Relaxed surfaces of ZrCoBC (P4/nmm)

Miller indices refer to the conventional cell with roughly a = 3.4 Å, c = 7.5 Å. A slab's termination, or an adsorbate's site, needn't be the most stable one. Unless it was free, the lattice is the bulk crystal's, which may come from another functional.

A (001) slab (4 B, 4 C, 4 Co and 4 Zr atoms), relaxed in RPBE:
16
Lattice="3.4063 0 0 0 3.4063 0 0 0 27.8797" pbc="T T F"
C 2.555 2.555 7.457
Zr 0.852 0.852 7.758
B 2.555 2.555 9.051
Co 2.555 0.852 10.199
Co 0.852 2.555 10.199
B 0.852 0.852 11.344
Zr 2.555 2.555 12.751
C 0.852 0.852 12.909
C 2.555 2.555 14.971
Zr 0.852 0.852 15.129
B 2.555 2.555 16.535
Co 2.555 0.852 17.68
Co 0.852 2.555 17.68
B 0.852 0.852 18.829
Zr 2.555 2.555 20.122
C 0.852 0.852 20.423

A (001) slab with O added as an adsorbate (16 B, 16 C, 16 Co, 1 O and 16 Zr atoms), relaxed in RPBE with the first 32 atoms held:
65
Lattice="6.8127 0 0 0 6.8127 0 0 0 27.8797" pbc="T T F"
C 2.555 2.555 6.207
C 5.961 2.555 6.207
C 2.555 5.961 6.207
C 5.961 5.961 6.207
Zr 0.852 0.852 6.508
Zr 4.258 0.852 6.508
Zr 0.852 4.258 6.508
Zr 4.258 4.258 6.508
B 2.555 2.555 7.801
B 5.961 2.555 7.801
B 2.555 5.961 7.801
B 5.961 5.961 7.801
Co 2.555 0.852 8.949
Co 5.961 0.852 8.949
Co 0.852 2.555 8.949
Co 4.258 2.555 8.949
Co 2.555 4.258 8.949
Co 5.961 4.258 8.949
Co 0.852 5.961 8.949
Co 4.258 5.961 8.949
B 0.852 0.852 10.094
B 4.258 0.852 10.094
B 0.852 4.258 10.094
B 4.258 4.258 10.094
Zr 2.555 2.555 11.501
Zr 5.961 2.555 11.501
Zr 2.555 5.961 11.501
Zr 5.961 5.961 11.501
C 0.852 0.852 11.659
C 4.258 0.852 11.659
C 0.852 4.258 11.659
C 4.258 4.258 11.659
C 2.554 2.552 13.723
C 5.964 2.56 13.722
C 2.554 5.964 13.723
C 5.964 5.956 13.722
Zr 0.851 0.852 13.88
Zr 4.259 0.852 13.877
Zr 0.849 4.258 13.879
Zr 4.258 4.258 13.884
B 2.549 2.556 15.286
B 5.972 2.563 15.287
B 2.549 5.96 15.286
B 5.972 5.953 15.287
Co 2.556 0.852 16.435
Co 5.961 0.852 16.41
Co 0.853 2.552 16.437
Co 4.261 2.56 16.416
Co 2.537 4.258 16.438
Co 0.853 5.964 16.437
Co 4.261 5.956 16.416
Co 5.977 4.258 16.483
B 4.271 0.852 17.549
B 0.844 0.852 17.584
B 0.848 4.258 17.6
B 4.253 4.258 17.56
Zr 2.609 2.549 18.83
Zr 2.609 5.967 18.83
Zr 5.952 2.516 18.905
Zr 5.952 6 18.905
C 4.126 4.258 19.13
C 0.817 0.852 19.185
C 4.299 0.852 19.154
C 0.983 4.258 19.256
O 6.687 4.258 20.11

A (001) slab with O added as an adsorbate (16 B, 16 C, 16 Co, 1 O and 16 Zr atoms), relaxed in RPBE with the first 32 atoms held:
65
Lattice="6.8127 0 0 0 6.8127 0 0 0 27.8797" pbc="T T F"
C 2.555 2.555 6.207
C 5.961 2.555 6.207
C 2.555 5.961 6.207
C 5.961 5.961 6.207
Zr 0.852 0.852 6.508
Zr 4.258 0.852 6.508
Zr 0.852 4.258 6.508
Zr 4.258 4.258 6.508
B 2.555 2.555 7.801
B 5.961 2.555 7.801
B 2.555 5.961 7.801
B 5.961 5.961 7.801
Co 2.555 0.852 8.949
Co 5.961 0.852 8.949
Co 0.852 2.555 8.949
Co 4.258 2.555 8.949
Co 2.555 4.258 8.949
Co 5.961 4.258 8.949
Co 0.852 5.961 8.949
Co 4.258 5.961 8.949
B 0.852 0.852 10.094
B 4.258 0.852 10.094
B 0.852 4.258 10.094
B 4.258 4.258 10.094
Zr 2.555 2.555 11.501
Zr 5.961 2.555 11.501
Zr 2.555 5.961 11.501
Zr 5.961 5.961 11.501
C 0.852 0.852 11.659
C 4.258 0.852 11.659
C 0.852 4.258 11.659
C 4.258 4.258 11.659
C 2.553 2.553 13.722
C 5.961 2.553 13.721
C 2.553 5.961 13.721
C 5.965 5.965 13.725
Zr 4.256 0.849 13.882
Zr 0.853 0.853 13.88
Zr 0.849 4.256 13.882
Zr 4.256 4.256 13.875
B 2.541 2.541 15.286
B 5.966 2.538 15.283
B 2.538 5.966 15.283
B 5.961 5.961 15.288
Co 5.968 0.848 16.449
Co 4.251 2.541 16.415
Co 2.541 4.251 16.415
Co 5.956 4.25 16.417
Co 0.848 5.968 16.449
Co 4.25 5.956 16.417
Co 2.541 0.847 16.45
Co 0.847 2.541 16.45
B 4.241 4.241 17.531
B 4.255 0.84 17.571
B 0.863 0.863 17.63
B 0.84 4.255 17.571
Zr 5.859 2.594 18.838
Zr 2.594 5.859 18.838
Zr 5.929 5.929 18.81
Zr 2.547 2.547 18.925
C 4.194 4.194 19.144
C 4.21 0.803 19.159
C 0.803 4.21 19.159
C 0.702 0.702 19.259
O 1.328 1.328 20.282
